Relaxed surfaces of NbTe4 (P4/ncc)

Miller indices refer to the conventional cell with roughly a = 9.3 Å, c = 21.0 Å. A slab's termination, or an adsorbate's site, needn't be the most stable one. Unless it was free, the lattice is the bulk crystal's, which may come from another functional.

A (001) slab (12 Nb and 48 Te atoms), relaxed in r2SCAN+rVV10:
60
Lattice="9.2645 0 0 0 9.2645 0 0 0 34.9486" pbc="T T F"
Nb 2.316 2.316 7.92
Te 6 5.064 8.69
Te 8.833 6 8.69
Te 5.064 7.896 8.69
Te 7.896 8.833 8.69
Te 4.726 1.605 8.939
Te 9.171 3.027 8.939
Te 3.027 4.726 8.939
Te 1.605 9.171 8.939
Nb 2.316 2.316 10.58
Nb 6.948 6.948 10.748
Te 3.21 0.135 12.284
Te 0.135 1.422 12.284
Te 4.497 3.21 12.284
Te 1.422 4.497 12.284
Te 7.771 4.731 12.29
Te 4.731 6.126 12.29
Te 9.166 7.771 12.29
Te 6.126 9.166 12.29
Nb 2.316 2.316 13.863
Nb 6.948 6.948 13.99
Te 6.144 4.707 15.664
Te 9.19 6.144 15.664
Te 4.707 7.753 15.664
Te 7.753 9.19 15.664
Te 1.432 0.279 15.789
Te 4.353 1.432 15.789
Te 0.279 3.2 15.789
Te 3.2 4.353 15.789
Nb 6.948 6.948 17.168
Nb 2.316 2.316 17.781
Te 7.833 4.912 19.16
Te 4.912 6.064 19.16
Te 8.985 7.833 19.16
Te 6.064 8.985 19.16
Te 3.121 0.075 19.285
Te 0.075 1.512 19.285
Te 4.557 3.121 19.285
Te 1.512 4.557 19.285
Nb 2.316 2.316 20.959
Nb 6.948 6.948 21.085
Te 1.494 0.099 22.659
Te 4.534 1.494 22.659
Te 0.099 3.138 22.659
Te 3.138 4.534 22.659
Te 6.054 4.768 22.665
Te 9.129 6.054 22.665
Te 4.768 7.843 22.665
Te 7.843 9.129 22.665
Nb 2.316 2.316 24.2
Nb 6.948 6.948 24.369
Te 6.238 0.094 26.01
Te 7.659 4.539 26.01
Te 4.539 6.238 26.01
Te 0.094 7.659 26.01
Te 3.264 0.431 26.258
Te 0.431 1.368 26.258
Te 4.201 3.264 26.258
Te 1.368 4.201 26.258
Nb 6.948 6.948 27.028

A (110) slab (24 Nb and 96 Te atoms), relaxed in r2SCAN+rVV10:
120
Lattice="13.102 0 0 0 20.7405 0 0 0 25.6827" pbc="T T F"
Te 7.137 0.049 7.37
Te 5.736 3.448 7.412
Te 0.815 6.922 7.412
Te 12.516 10.321 7.37
Te 5.965 10.419 7.37
Te 7.366 13.819 7.412
Te 12.287 17.292 7.412
Te 0.586 20.691 7.37
Te 12.24 3.443 7.791
Te 7.413 6.927 7.791
Te 0.862 13.814 7.791
Te 5.689 17.297 7.791
Te 8.397 3.405 8.28
Te 11.256 6.965 8.28
Te 4.705 13.775 8.28
Te 1.846 17.336 8.28
Te 4.414 0.042 8.515
Te 2.137 10.328 8.515
Te 8.688 10.412 8.515
Te 10.965 20.698 8.515
Te 2.132 3.425 8.838
Te 4.419 6.945 8.838
Te 10.97 13.796 8.838
Te 8.683 17.315 8.838
Nb 6.495 1.741 9.62
Nb 0.056 8.629 9.62
Nb 6.607 12.111 9.62
Nb 13.046 18.999 9.62
Nb 0.033 1.422 9.669
Nb 6.464 4.922 9.69
Nb 0.087 5.448 9.69
Nb 6.518 8.948 9.669
Nb 13.069 11.793 9.669
Nb 6.638 15.292 9.69
Nb 13.015 15.818 9.69
Nb 6.584 19.318 9.669
Te 10.98 3.473 10.2
Te 8.673 6.897 10.2
Te 2.122 13.844 10.2
Te 4.429 17.267 10.2
Te 8.754 0.137 10.53
Te 10.899 10.233 10.53
Te 4.348 10.507 10.53
Te 2.203 20.604 10.53
Te 4.347 3.375 10.716
Te 2.204 6.995 10.716
Te 8.755 13.746 10.716
Te 10.898 17.365 10.716
Te 0.889 3.418 11.677
Te 5.662 6.952 11.677
Te 12.213 13.788 11.677
Te 7.44 17.322 11.677
Te 5.545 0.033 11.818
Te 7.571 3.414 11.784
Te 12.082 6.957 11.784
Te 1.006 10.338 11.818
Te 7.557 10.403 11.818
Te 5.531 13.784 11.784
Te 1.02 17.327 11.784
Te 12.096 20.708 11.818
Te 1.006 0.033 13.864
Te 12.082 3.414 13.899
Te 7.571 6.957 13.899
Te 5.545 10.338 13.864
Te 12.096 10.403 13.864
Te 1.02 13.784 13.899
Te 5.531 17.327 13.899
Te 7.557 20.708 13.864
Te 5.662 3.418 14.006
Te 0.889 6.952 14.006
Te 7.44 13.788 14.006
Te 12.213 17.322 14.006
Te 2.204 3.375 14.967
Te 4.347 6.995 14.967
Te 10.898 13.746 14.967
Te 8.755 17.365 14.967
Te 10.899 0.137 15.153
Te 8.754 10.233 15.153
Te 2.203 10.507 15.153
Te 4.348 20.604 15.153
Te 8.673 3.473 15.483
Te 10.98 6.897 15.483
Te 4.429 13.844 15.483
Te 2.122 17.267 15.483
Nb 6.518 1.422 16.014
Nb 0.087 4.922 15.993
Nb 6.464 5.448 15.993
Nb 0.033 8.948 16.014
Nb 6.584 11.793 16.014
Nb 13.015 15.292 15.993
Nb 6.638 15.818 15.993
Nb 13.069 19.318 16.014
Nb 0.056 1.741 16.062
Nb 6.495 8.629 16.062
Nb 13.046 12.111 16.062
Nb 6.607 18.999 16.062
Te 4.419 3.425 16.844
Te 2.132 6.945 16.844
Te 8.683 13.796 16.844
Te 10.97 17.315 16.844
Te 2.137 0.042 17.167
Te 4.414 10.328 17.167
Te 10.965 10.412 17.167
Te 8.688 20.698 17.167
Te 11.256 3.405 17.403
Te 8.397 6.965 17.403
Te 1.846 13.775 17.403
Te 4.705 17.336 17.403
Te 7.413 3.443 17.892
Te 12.24 6.927 17.892
Te 5.689 13.814 17.892
Te 0.862 17.297 17.892
Te 12.516 0.049 18.313
Te 0.815 3.448 18.271
Te 5.736 6.922 18.271
Te 7.137 10.321 18.313
Te 0.586 10.419 18.313
Te 12.287 13.819 18.271
Te 7.366 17.292 18.271
Te 5.965 20.691 18.313

A (100) slab (24 Nb and 96 Te atoms), relaxed in r2SCAN+rVV10:
120
Lattice="9.2645 0 0 0 20.7405 0 0 0 33.1948" pbc="T T F"
Te 7.379 3.448 7.478
Te 7.424 10.366 7.485
Te 6.518 13.819 7.478
Te 6.473 20.736 7.485
Te 6.294 6.903 7.753
Te 7.603 17.273 7.753
Te 8.993 0.065 8.519
Te 4.903 10.435 8.519
Te 4.888 3.382 8.58
Te 8.862 6.904 8.576
Te 9.009 13.752 8.58
Te 5.035 17.275 8.576
Nb 6.961 1.726 9.733
Nb 6.936 12.096 9.733
Nb 6.951 4.941 9.814
Nb 6.935 8.865 9.803
Nb 6.946 15.311 9.814
Nb 6.962 19.236 9.803
Te 9.219 3.401 10.448
Te 4.677 13.772 10.448
Te 4.722 0.043 10.49
Te 9.175 10.414 10.49
Te 4.864 6.903 10.576
Te 9.033 17.273 10.576
Te 7.793 6.913 11.866
Te 6.104 17.283 11.866
Te 7.816 0.055 11.969
Te 6.16 3.385 12.008
Te 1.421 6.947 11.981
Te 3.21 10.305 12.014
Te 6.081 10.425 11.969
Te 7.736 13.755 12.008
Te 3.212 17.317 11.981
Te 1.422 20.675 12.014
Te 3.246 3.445 12.228
Te 1.386 13.815 12.228
Te 0.309 3.426 13.394
Te 0.105 10.322 13.396
Te 4.323 13.797 13.394
Te 4.527 20.692 13.396
Te 4.525 6.95 13.489
Te 0.107 17.32 13.489
Nb 2.312 1.432 14.237
Nb 2.277 5.463 14.238
Nb 2.288 8.619 14.229
Nb 2.32 11.802 14.237
Nb 2.355 15.834 14.238
Nb 2.344 18.99 14.229
Te 0.035 6.957 15.063
Te 4.508 10.289 15.128
Te 4.597 17.327 15.063
Te 0.124 20.659 15.128
Te 4.291 3.457 15.163
Te 0.342 13.827 15.163
Te 1.413 3.444 16.245
Te 3.22 13.814 16.245
Te 1.456 10.303 16.447
Te 3.177 20.673 16.447
Te 3.081 6.959 16.475
Te 1.551 17.329 16.475
Te 6.088 0.068 16.748
Te 7.713 3.412 16.72
Te 7.809 10.438 16.748
Te 6.183 13.782 16.72
Te 6.045 6.927 16.95
Te 7.852 17.297 16.95
Te 8.923 6.913 18.032
Te 4.974 17.283 18.032
Te 9.14 0.081 18.067
Te 4.668 3.413 18.132
Te 4.757 10.451 18.067
Te 9.229 13.783 18.132
Nb 6.92 1.751 18.965
Nb 6.909 4.907 18.957
Nb 6.945 8.938 18.958
Nb 6.976 12.121 18.965
Nb 6.987 15.277 18.957
Nb 6.952 19.308 18.958
Te 9.158 3.42 19.706
Te 4.739 13.791 19.706
Te 4.737 0.049 19.799
Te 4.942 6.944 19.801
Te 9.16 10.419 19.799
Te 8.955 17.314 19.801
Te 7.878 6.925 20.967
Te 6.018 17.296 20.967
Te 7.842 0.065 21.181
Te 6.053 3.424 21.213
Te 1.528 6.985 21.187
Te 3.183 10.316 21.226
Te 6.054 10.435 21.181
Te 7.844 13.794 21.213
Te 3.104 17.355 21.187
Te 1.449 20.686 21.226
Te 3.161 3.457 21.328
Te 1.471 13.827 21.328
Te 0.232 3.467 22.619
Te 4.4 13.837 22.619
Te 4.587 6.969 22.747
Te 0.09 10.327 22.704
Te 0.045 17.339 22.747
Te 4.543 20.697 22.704
Nb 2.303 1.505 23.392
Nb 2.319 5.43 23.381
Nb 2.33 11.875 23.392
Nb 2.314 15.8 23.381
Nb 2.329 8.644 23.462
Nb 2.303 19.014 23.462
Te 4.229 3.466 24.619
Te 0.256 6.989 24.615
Te 0.403 13.836 24.619
Te 4.376 17.359 24.615
Te 4.361 10.306 24.675
Te 0.271 20.676 24.675
Te 1.662 3.467 25.441
Te 2.971 13.837 25.441
Te 2.792 0.004 25.71
Te 2.747 6.922 25.717
Te 1.841 10.375 25.71
Te 1.886 17.292 25.717

A (102) slab (24 Nb and 96 Te atoms), relaxed in r2SCAN+rVV10:
120
Lattice="9.2645 0 0 0 27.8117 0 0 0 28.3962" pbc="T T F"
Te 6.378 12.101 7.32
Te 7.519 26.007 7.32
Te 8.813 7.649 7.424
Te 5.084 21.555 7.424
Te 6.044 7.099 7.683
Te 7.852 21.004 7.683
Te 8.933 11.565 8.051
Te 4.964 25.471 8.051
Nb 7.011 9.552 8.414
Nb 6.886 23.458 8.414
Te 0.186 1.945 8.532
Te 3.002 6.401 8.512
Te 4.446 15.851 8.532
Te 1.63 20.307 8.512
Te 2.977 1.586 8.622
Te 1.655 15.492 8.622
Nb 2.038 4.006 9.489
Nb 2.595 17.912 9.489
Te 6.042 0.941 9.638
Te 4.67 10.26 9.642
Te 7.855 14.847 9.638
Te 9.226 24.166 9.642
Te 9.144 5.705 9.723
Te 4.753 19.611 9.723
Nb 6.948 12.168 10.167
Nb 6.949 26.074 10.167
Te 9.215 0.004 10.684
Te 4.475 4.604 10.704
Te 4.682 13.91 10.684
Te 0.158 18.51 10.704
Te 1.425 9.155 10.76
Te 3.207 23.061 10.76
Te 7.824 9.455 10.965
Te 6.073 23.361 10.965
Nb 2.235 6.432 11.335
Nb 2.398 20.338 11.335
Te 4.468 8.252 11.735
Te 9.231 12.993 11.695
Te 0.165 22.158 11.735
Te 4.666 26.899 11.695
Te 1.435 3.673 12.12
Te 3.198 17.579 12.12
Te 7.766 3.418 12.167
Te 6.131 17.324 12.167
Nb 6.962 0.598 12.274
Nb 6.935 14.503 12.274
Te 6.097 11.911 12.924
Te 7.8 25.816 12.924
Te 4.907 2.728 12.953
Te 8.99 16.634 12.953
Te 0.077 7.148 13.106
Te 4.555 21.054 13.106
Te 3.104 11.676 13.265
Te 1.528 25.582 13.265
Nb 2.309 8.82 13.413
Nb 2.324 22.725 13.413
Te 0.321 11.023 13.978
Te 4.311 24.929 13.978
Te 3.177 6.232 14.08
Te 1.455 20.138 14.08
Te 6.088 6.185 14.316
Te 7.809 20.091 14.316
Te 8.943 1.395 14.419
Te 4.954 15.3 14.419
Nb 6.956 3.598 14.983
Nb 6.941 17.504 14.983
Te 6.16 0.741 15.131
Te 7.736 14.647 15.131
Te 9.187 5.269 15.29
Te 4.709 19.175 15.29
Te 4.357 9.689 15.443
Te 0.275 23.595 15.443
Te 3.168 0.507 15.472
Te 1.465 14.413 15.472
Nb 2.303 11.82 16.123
Nb 2.329 25.726 16.123
Te 1.499 8.999 16.229
Te 3.134 22.905 16.229
Te 7.83 8.744 16.276
Te 6.067 22.65 16.276
Te 4.797 4.165 16.661
Te 4.598 13.33 16.702
Te 9.1 18.071 16.661
Te 0.034 27.236 16.702
Nb 7.03 5.985 17.061
Nb 6.867 19.891 17.061
Te 1.441 2.962 17.432
Te 3.191 16.868 17.432
Te 7.84 3.262 17.636
Te 6.057 17.168 17.636
Te 4.79 7.813 17.692
Te 0.049 12.413 17.712
Te 9.107 21.719 17.692
Te 4.583 26.319 17.712
Nb 2.317 0.25 18.229
Nb 2.316 14.155 18.229
Te 0.121 6.712 18.673
Te 4.512 20.618 18.673
Te 4.594 2.157 18.755
Te 3.223 11.476 18.758
Te 0.038 16.063 18.755
Te 1.409 25.382 18.758
Nb 7.227 8.412 18.907
Nb 6.67 22.317 18.907
Te 6.288 10.831 19.774
Te 7.609 24.737 19.774
Te 6.262 6.016 19.884
Te 9.079 10.472 19.864
Te 7.634 19.922 19.884
Te 4.818 24.378 19.864
Nb 2.254 2.866 19.983
Nb 2.379 16.771 19.983
Te 0.332 0.852 20.345
Te 4.3 14.758 20.345
Te 3.22 5.319 20.713
Te 1.412 19.225 20.713
Te 0.452 4.768 20.972
Te 4.18 18.674 20.972
Te 2.887 0.316 21.077
Te 1.745 14.222 21.077

A (113) slab (36 Nb and 144 Te atoms), relaxed in r2SCAN+rVV10:
180
Lattice="13.102 0 0 6.551 28.5729 0 0 0 27.9291" pbc="T T F"
Te 7.656 17.174 6.621
Te 7.668 26.559 6.709
Te 14.481 16.895 6.81
Te 14.428 7.388 6.866
Te 7.932 7.282 7.012
Te 14.626 26.48 6.952
Te 5.028 16.748 7.256
Te 12.316 21.061 7.444
Te 5.871 2.113 7.531
Te 6.062 11.516 7.517
Te 12.589 2.175 7.558
Te 12.444 11.486 7.56
Te 6.015 21.413 7.551
Te 12.359 25.429 8.016
Te 12.318 15.807 8.071
Te 12.309 6.312 8.198
Te 5.627 6.415 8.166
Te 18.794 25.439 8.218
Nb 6.396 18.839 8.336
Te 15.161 20.487 8.29
Te 8.639 1.485 8.36
Te 15.225 10.883 8.426
Nb 13.037 18.614 8.402
Nb 13.081 28.186 8.443
Te 2.157 1.401 8.48
Te 8.785 10.809 8.526
Te 8.695 20.489 8.513
Nb 6.508 28.221 8.531
Nb 13.108 9.046 8.58
Nb 6.57 9.064 8.556
Te 7.277 14.319 9.79
Te 14.065 14.193 9.929
Te 10.833 0.216 10.013
Te 14.138 4.721 10.025
Te 17.339 19.357 9.963
Te 7.529 23.877 10.007
Te 4.317 0.021 10.06
Te 4.355 9.702 10.089
Te 10.831 19.035 10.065
Te 13.868 23.765 10.086
Te 7.314 4.725 10.236
Te 10.894 9.515 10.163
Nb 13.048 20.863 10.2
Nb 6.524 1.839 10.301
Nb 13.117 2.049 10.431
Nb 13.076 11.498 10.399
Nb 6.642 11.587 10.398
Nb 6.543 21.224 10.433
Te 4.649 13.61 10.469
Te 10.891 13.407 10.718
Te 17.511 23.087 10.746
Te 11 3.999 10.751
Te 7.418 18.386 10.839
Te 14.18 18.321 10.888
Te 11.083 22.955 10.929
Te 7.568 27.892 10.999
Te 14.188 27.866 10.961
Te 4.504 3.861 11.059
Te 7.55 8.825 11.076
Te 14.197 8.852 11.064
Te 15.297 12.268 12.021
Te 8.614 2.859 12.127
Te 15.116 21.88 12.065
Te 8.775 12.154 12.2
Te 8.701 21.702 12.214
Te 2.169 2.546 12.299
Te 5.492 16.742 12.278
Te 18.682 26.276 12.376
Nb 13.039 13.829 12.524
Te 12.282 16.726 12.464
Te 12.187 26.459 12.51
Nb 13.107 4.299 12.591
Te 12.314 7.18 12.596
Te 5.518 7.351 12.612
Nb 6.592 14.001 12.558
Nb 6.522 23.524 12.669
Nb 13.098 23.861 12.987
Te 12.063 1.742 13.138
Nb 6.538 4.801 13.105
Te 5.626 11.354 13.068
Te 8.703 15.916 13.061
Te 5.519 20.844 13.087
Te 12.323 20.974 13.079
Te 5.771 1.919 13.174
Te 12.106 11.229 13.16
Te 8.701 25.408 13.218
Te 15.068 15.863 13.317
Te 2.054 6.329 13.445
Te 15.276 25.576 13.359
Te 8.691 6.555 13.495
Te 4.411 14.544 14.435
Te 11.048 14.769 14.484
Te 11.136 5.236 14.613
Te 17.479 24.095 14.57
Te 10.952 24.264 14.711
Te 7.583 0.254 14.842
Te 14.098 9.869 14.769
Nb 6.564 16.297 14.824
Te 7.331 19.179 14.755
Te 14.141 19.357 14.791
Te 0.779 0.125 14.85
Te 4.399 5.182 14.868
Te 7.476 9.744 14.861
Nb 6.555 25.811 14.942
Te 7.584 13.748 15.317
Te 13.89 13.918 15.333
Nb 13.097 16.8 15.338
Nb 13.131 26.147 15.26
Nb 6.51 7.098 15.371
Nb 13.165 7.27 15.405
Te 7.466 23.212 15.419
Te 13.922 4.372 15.465
Te 10.933 18.552 15.631
Te 14.073 23.395 15.553
Te 7.61 4.356 15.651
Te 4.327 8.945 15.729
Te 10.952 27.969 15.715
Te 4.488 18.24 15.803
Te 10.907 8.83 15.908
Te 17.639 27.791 15.864
Te 12.007 12.247 16.865
Te 5.552 12.274 16.853
Te 8.598 17.238 16.87
Te 12.085 21.779 16.93
Te 12.024 2.777 17.041
Te 5.465 21.806 16.968
Te 8.57 26.716 17
Te 5.684 2.712 17.09
Te 2.211 7.691 17.211
Te 15.204 17.1 17.178
Te 15.244 26.584 17.183
Te 8.453 7.489 17.46
Nb 6.46 9.511 17.531
Nb 13.128 9.6 17.53
Nb 13.087 19.049 17.498
Nb 13.11 28.447 17.496
Nb 6.578 19.26 17.628
Nb 0.054 0.235 17.729
Te 5.788 16.373 17.693
Te 8.747 11.396 17.84
Te 15.31 11.584 17.766
Te 18.887 25.906 17.843
Te 2.271 2.064 17.864
Te 12.066 16.377 17.904
Te 15.371 20.882 17.916
Te 8.785 21.078 17.869
Te 12.124 25.795 17.922
Te 8.865 1.742 17.967
Te 12.139 6.906 18.001
Te 5.825 6.779 18.139
Nb 13.096 12.052 19.349
Te 4.407 0.609 19.416
Te 4.317 10.29 19.403
Nb 6.532 12.035 19.373
Te 10.945 19.698 19.45
Nb 13.145 21.451 19.398
Nb 13.167 2.484 19.528
Te 10.979 10.215 19.503
Nb 6.572 21.486 19.486
Te 11.043 0.611 19.639
Nb 6.706 2.26 19.593
Te 17.565 19.614 19.569
Te 13.895 14.786 19.731
Te 13.961 24.232 19.711
Te 7.475 14.683 19.763
Te 13.886 5.291 19.858
Te 7.294 24.242 19.913
Te 7.04 9.582 20.412
Te 13.76 9.613 20.369
Te 13.615 18.923 20.371
Te 7.231 18.985 20.398
Te 13.638 28.258 20.378
Te 0.786 0.037 20.485
Te 8.074 4.351 20.673
Te 5.17 13.816 20.917
Te 18.129 23.192 20.977
Te 11.723 4.204 21.119
Te 11.776 13.711 21.063
Te 11.985 23.112 21.22
Te 5.446 3.925 21.308

A (101) slab (24 Nb and 96 Te atoms), relaxed in r2SCAN+rVV10 with the first 76 atoms held:
120
Lattice="9.2645 0 0 0 22.7156 0 0 0 34.3781" pbc="T T F"
Te 1.531 2.55 11.619
Te 9.163 6.342 11.659
Te 7.848 13.771 11.843
Nb 6.948 11.108 12.843
Te 4.949 13.322 12.847
Te 3.179 17.03 12.84
Te 6.086 5.791 12.893
Te 4.575 1.949 12.966
Te 3.179 5.589 13.026
Te 4.689 9.431 12.954
Nb 2.316 0.272 13.076
Te 6.086 17.066 13.079
Te 4.315 20.774 13.072
Te 1.417 20.325 14.076
Te 0.102 5.038 14.26
Te 7.733 8.83 14.3
Te 9.163 16.515 14.313
Te 0.057 1.309 14.399
Nb 2.316 3.144 14.359
Te 7.733 20.141 14.404
Te 8.947 12.589 14.489
Nb 6.948 14.796 14.49
Te 1.417 8.709 14.655
Te 6.049 12.14 15.493
Te 3.101 0.707 15.745
Nb 2.316 6.053 15.658
Te 4.315 8.26 15.659
Te 4.531 4.334 15.835
Te 3.101 12.019 15.849
Nb 6.948 17.704 15.789
Te 4.689 19.54 15.75
Te 4.734 15.811 15.889
Te 6.049 0.524 16.072
Te 8.947 0.075 17.077
Te 1.454 3.783 17.07
Te 7.811 15.26 17.123
Nb 6.948 20.576 17.072
Te 0.057 11.417 17.195
Te 9.207 18.9 17.183
Te 7.811 3.819 17.308
Te 0.317 7.527 17.302
Nb 2.316 9.741 17.306
Te 1.454 15.058 17.255
Te 3.215 7.078 18.306
Te 4.734 3.268 18.543
Te 4.531 14.506 18.49
Te 6.164 18.299 18.529
Te 6.164 6.894 18.633
Te 4.575 10.777 18.628
Nb 2.316 12.613 18.589
Nb 6.948 1.549 18.72
Te 4.949 22.057 18.719
Te 3.215 18.177 18.885
Te 7.848 21.609 19.723
Nb 2.316 15.522 19.888
Te 0.317 17.729 19.889
Nb 6.948 4.457 20.019
Te 9.207 6.293 19.979
Te 1.531 10.176 19.974
Te 9.163 2.564 20.118
Te 0.102 13.803 20.065
Te 1.531 21.487 20.078
Te 7.848 9.992 20.302
Nb 6.948 7.329 21.302
Te 4.949 9.544 21.306
Te 3.179 13.251 21.299
Te 6.086 2.013 21.352
Te 4.689 5.653 21.412
Te 4.575 20.886 21.425
Te 3.179 1.81 21.485
Te 6.086 13.288 21.538
Te 4.315 16.995 21.531
Nb 2.316 19.209 21.535
Te 1.417 16.547 22.535
Te 0.102 1.259 22.719
Te 7.733 5.052 22.759
Te 2.618 15.264 7.478
Te 0.144 15.157 8.594
Te 1.848 18.768 8.702
Te 7.549 7.388 8.822
Te 0.297 11.194 8.95
Nb 2.157 13.302 9.422
Te 3.206 10.787 9.458
Te 4.978 7.063 9.621
Te 4.333 18.303 9.645
Te 6.143 10.685 10.181
Te 4.562 14.449 10.168
Nb 2.295 16.335 10.188
Te 4.987 3.082 10.291
Te 3.051 21.981 10.408
Nb 6.941 5.192 10.5
Te 7.899 2.639 10.722
Te 0.478 21.618 11.061
Nb 6.914 8.255 11.54
Te 9.208 10.018 11.544
Nb 2.326 19.288 11.45
Te 0.086 17.603 11.57
Te 1.51 14.03 11.89
Te 7.754 16.287 22.488
Te 9.179 12.714 22.808
Te 0.056 20.299 22.834
Nb 2.35 22.062 22.838
Nb 6.938 11.03 22.928
Te 8.787 8.699 23.318
Te 1.365 4.962 23.656
Nb 2.324 2.41 23.878
Te 6.214 8.336 23.97
Te 4.278 4.52 24.087
Nb 6.97 13.982 24.19
Te 4.702 15.868 24.21
Te 3.121 19.632 24.197
Te 4.931 12.015 24.733
Te 4.286 0.538 24.757
Te 6.059 19.53 24.92
Nb 7.107 17.015 24.956
Te 8.968 19.123 25.428
Te 1.716 0.214 25.556
Te 7.417 11.549 25.676
Te 9.12 15.161 25.784
Te 6.646 15.053 26.9

A (101) slab (36 Nb and 144 Te atoms), relaxed in r2SCAN+rVV10 with the first 78 atoms held:
180
Lattice="9.2645 0 0 0 22.7156 0 0 0 42.837" pbc="T T F"
Te 4.531 4.334 15.835
Te 3.101 12.019 15.849
Te 4.734 15.811 15.889
Te 6.049 0.524 16.072
Te 8.947 0.075 17.077
Te 1.454 3.783 17.07
Te 7.811 15.26 17.123
Nb 6.948 20.576 17.072
Te 0.057 11.417 17.195
Te 9.207 18.9 17.183
Te 7.811 3.819 17.308
Te 0.317 7.527 17.302
Nb 2.316 9.741 17.306
Te 1.454 15.058 17.255
Te 3.215 7.078 18.306
Te 4.734 3.268 18.543
Te 4.531 14.506 18.49
Te 6.164 18.299 18.529
Te 6.164 6.894 18.633
Te 4.575 10.777 18.628
Nb 2.316 12.613 18.589
Nb 6.948 1.549 18.72
Te 4.949 22.057 18.719
Te 3.215 18.177 18.885
Te 7.848 21.609 19.723
Nb 2.316 15.522 19.888
Te 0.317 17.729 19.889
Nb 6.948 4.457 20.019
Te 9.207 6.293 19.979
Te 1.531 10.176 19.974
Te 9.163 2.564 20.118
Te 0.102 13.803 20.065
Te 1.531 21.487 20.078
Te 7.848 9.992 20.302
Nb 6.948 7.329 21.302
Te 4.949 9.544 21.306
Te 3.179 13.251 21.299
Te 6.086 2.013 21.352
Te 4.689 5.653 21.412
Te 4.575 20.886 21.425
Te 3.179 1.81 21.485
Te 6.086 13.288 21.538
Te 4.315 16.995 21.531
Nb 2.316 19.209 21.535
Te 1.417 16.547 22.535
Te 0.102 1.259 22.719
Te 7.733 5.052 22.759
Te 9.163 12.736 22.772
Nb 2.316 22.081 22.818
Te 8.947 8.81 22.948
Nb 6.948 11.017 22.949
Te 7.733 16.363 22.863
Te 0.057 20.246 22.858
Te 1.417 4.93 23.114
Te 6.049 8.361 23.952
Nb 2.316 2.275 24.117
Te 4.315 4.482 24.118
Nb 6.948 13.926 24.248
Te 4.689 15.761 24.209
Te 3.101 19.644 24.204
Te 4.531 0.555 24.294
Te 3.101 8.24 24.308
Te 4.734 12.033 24.347
Te 6.049 19.461 24.531
Te 1.454 0.004 25.529
Nb 6.948 16.798 25.531
Te 8.947 19.012 25.536
Te 7.811 11.481 25.582
Te 9.207 15.121 25.642
Te 0.057 7.639 25.654
Te 1.454 11.279 25.714
Te 7.811 0.04 25.767
Te 0.317 3.748 25.76
Nb 2.316 5.962 25.765
Te 3.215 3.3 26.765
Te 4.531 10.728 26.949
Te 6.164 14.52 26.988
Te 4.734 22.205 27.002
Te 2.601 15.261 7.535
Te 0.129 15.146 8.66
Te 1.831 18.737 8.763
Te 7.494 7.239 8.885
Te 0.282 11.172 8.958
Te 3.178 10.772 9.421
Nb 2.138 13.29 9.466
Te 4.927 7.013 9.724
Te 4.321 18.283 9.7
Te 6.141 10.642 10.167
Te 4.56 14.435 10.179
Nb 2.291 16.314 10.254
Te 4.891 3.091 10.358
Te 3.003 21.966 10.405
Nb 6.827 5.168 10.718
Te 7.814 2.627 10.848
Te 0.449 21.565 11.119
Nb 2.325 19.276 11.505
Te 1.457 2.557 11.644
Nb 6.905 8.226 11.563
Te 9.202 9.986 11.552
Te 0.072 17.599 11.595
Te 9.16 6.248 11.653
Te 7.826 13.744 11.888
Te 1.517 13.999 11.942
Nb 6.934 11.073 12.835
Te 4.641 9.44 12.851
Te 4.975 13.313 12.863
Te 3.18 17.019 12.935
Te 4.544 1.926 12.976
Te 3.153 5.594 13.04
Te 4.351 20.771 13.031
Nb 2.274 0.249 13.064
Te 6.027 5.893 13.149
Te 6.056 17.065 13.06
Te 1.471 20.309 14.173
Te 0.111 5.052 14.288
Te 7.755 8.822 14.279
Te 9.142 16.52 14.301
Te 0.03 1.311 14.366
Nb 2.296 3.152 14.364
Te 7.813 20.154 14.395
Te 8.92 12.561 14.532
Nb 6.945 14.802 14.496
Te 1.468 8.703 14.669
Te 6.046 12.127 15.492
Te 4.319 8.293 15.596
Te 3.098 0.716 15.72
Nb 2.322 6.054 15.668
Te 4.719 19.543 15.724
Nb 6.956 17.706 15.775
Te 6.166 3.107 27.117
Te 4.546 6.995 27.113
Nb 2.308 8.832 27.062
Te 4.945 18.246 27.241
Nb 6.942 20.485 27.169
Te 3.218 14.412 27.345
Te 7.797 17.836 28.168
Nb 2.32 11.737 28.341
Te 0.344 13.977 28.305
Te 1.451 6.385 28.442
Nb 6.969 0.671 28.473
Te 9.235 2.512 28.471
Te 0.123 10.019 28.536
Te 9.153 21.486 28.549
Te 1.51 17.716 28.558
Te 7.793 6.229 28.664
Te 3.237 20.646 29.688
Nb 6.99 3.574 29.773
Te 4.913 5.768 29.806
Te 3.209 9.474 29.777
Te 6.111 20.945 29.797
Te 4.72 1.897 29.861
Te 6.084 9.52 29.902
Te 4.289 13.226 29.974
Nb 2.33 15.466 30.002
Te 4.624 17.099 29.986
Te 7.747 12.54 30.895
Te 1.439 12.795 30.949
Te 7.808 1.266 31.193
Te 9.193 8.94 31.242
Te 0.104 20.29 31.184
Nb 6.94 7.263 31.332
Te 0.063 16.553 31.285
Nb 2.359 18.313 31.274
Te 8.815 4.973 31.718
Te 1.451 1.196 31.989
Nb 2.438 21.371 32.119
Te 6.261 4.573 32.432
Te 4.374 0.732 32.479
Nb 6.973 10.224 32.583
Te 4.705 12.104 32.658
Te 3.123 15.897 32.67
Te 4.943 8.256 33.137
Te 4.337 19.525 33.113
Nb 7.126 13.249 33.371
Te 6.087 15.767 33.416
Te 8.982 15.367 33.879
Te 1.771 19.3 33.952
Te 7.434 7.802 34.074
Te 9.136 11.393 34.177
Te 6.664 11.278 35.302
